Relaxed crystal structures

LaRhCd (P-62m), relaxed in r2SCAN:
{"group": "P-62m", "cell": {"a": 7.576, "c": 4.147}, "sites": [["La", "3f", 0.5886, 0, 0], ["Cd", "3g", 0.2429, 0, 0.5], ["Rh", "2d", "1/3", "2/3", 0.5], ["Rh", "1a", 0, 0, 0]]}

La2Rh3Cd4O2 (I4/mmm), relaxed in r2SCAN:
{"group": "I4/mmm", "cell": {"a": 4.245, "c": 23.941}, "sites": [["Rh", "2a", 0, 0, 0], ["Cd", "8g", 0, 0.5, 0.07], ["Rh", "4e", 0, 0, 0.3599], ["La", "4e", 0, 0, 0.2016], ["O", "4d", 0, 0.5, 0.25]]}

CsRh2Cd4 (P4/mmm), relaxed in r2SCAN:
{"group": "P4/mmm", "cell": {"a": 4.397, "c": 10.007}, "sites": [["Rh", "1a", 0, 0, 0], ["Rh", "1c", 0.5, 0.5, 0], ["Cd", "4i", 0, 0.5, 0.1645], ["Cs", "1b", 0, 0, 0.5]]}

CsRhCd4As2 (P4/mmm), relaxed in r2SCAN:
{"group": "P4/mmm", "cell": {"a": 4.556, "c": 10.207}, "sites": [["Rh", "1a", 0, 0, 0], ["Cd", "4i", 0, 0.5, 0.1502], ["As", "2h", 0.5, 0.5, 0.2965], ["Cs", "1b", 0, 0, 0.5]]}

Ti5Rh4Cd7 (P4/mmm), relaxed in r2SCAN:
{"group": "P4/mmm", "cell": {"a": 2.988, "c": 31.784}, "sites": [["Ti", "1a", 0, 0, 0], ["Rh", "2h", 0.5, 0.5, 0.0555], ["Ti", "2g", 0, 0, 0.1048], ["Rh", "2h", 0.5, 0.5, 0.1541], ["Ti", "2g", 0, 0, 0.2097], ["Cd", "2h", 0.5, 0.5, 0.2781], ["Cd", "2g", 0, 0, 0.3509], ["Cd", "2h", 0.5, 0.5, 0.425], ["Cd", "1b", 0, 0, 0.5]]}

Sc5Rh4Cd7 (P4/mmm), relaxed in r2SCAN:
{"group": "P4/mmm", "cell": {"a": 3.156, "c": 30.798}, "sites": [["Sc", "1a", 0, 0, 0], ["Rh", "2h", 0.5, 0.5, 0.0534], ["Sc", "2g", 0, 0, 0.1067], ["Rh", "2h", 0.5, 0.5, 0.1614], ["Sc", "2g", 0, 0, 0.2139], ["Cd", "2h", 0.5, 0.5, 0.2885], ["Cd", "2g", 0, 0, 0.3586], ["Cd", "2h", 0.5, 0.5, 0.4291], ["Cd", "1b", 0, 0, 0.5]]}

BaRhCd2F (I4/mmm), relaxed in r2SCAN:
{"group": "I4/mmm", "cell": {"a": 4.404, "c": 24.458}, "sites": [["Rh", "2a", 0, 0, 0], ["Rh", "2b", 0, 0, 0.5], ["Cd", "8g", 0, 0.5, 0.0682], ["Ba", "4e", 0, 0, 0.189], ["F", "4d", 0, 0.5, 0.25]]}

Cs2Rh2Cd4Br (P4/mmm), relaxed in r2SCAN:
{"group": "P4/mmm", "cell": {"a": 4.361, "c": 14.347}, "sites": [["Rh", "1a", 0, 0, 0], ["Rh", "1c", 0.5, 0.5, 0], ["Cd", "4i", 0, 0.5, 0.117], ["Cs", "2g", 0, 0, 0.3536], ["Br", "1d", 0.5, 0.5, 0.5]]}
